Relaxed crystal structures

PbNi(SeO3)2 (Cmc21), relaxed in PBE:
{"group": "Cmc2_1", "cell": {"a": 5.521, "b": 9.315, "c": 11.73}, "sites": [["Pb", "4a", 0, 0.1739, 0], ["Ni", "4a", 0, 0.1648, 0.3171], ["Se", "4a", 0, 0.1727, 0.664], ["Se", "4a", 0, 0.4877, 0.8533], ["O", "4a", 0, 0.0667, 0.7843], ["O", "4a", 0, 0.3477, 0.4203], ["O", "8b", 0.2307, 0.3975, 0.9269], ["O", "8b", 0.25, 0.2832, 0.6864]]}

CaMg2NiO4 (P4/mmm), relaxed in PBE:
{"group": "P4/mmm", "cell": {"a": 4.409, "c": 4.429}, "sites": [["Ni", "1a", 0, 0, 0], ["Ca", "1c", 0.5, 0.5, 0], ["Mg", "2e", 0, 0.5, 0.5], ["O", "2f", 0, 0.5, 0], ["O", "1b", 0, 0, 0.5], ["O", "1d", 0.5, 0.5, 0.5]]}

La2NiO3F2 (Cccm), relaxed in PBE:
{"group": "Cccm", "cell": {"a": 13.154, "b": 5.825, "c": 5.674}, "sites": [["Ni", "4e", 0.25, 0.25, 0], ["La", "8l", 0.1088, 0.7125, 0], ["O", "8g", 0.2748, 0, 0.25], ["O", "4b", 0, 0.5, 0.25], ["F", "8l", 0.0914, 0.1332, 0]]}
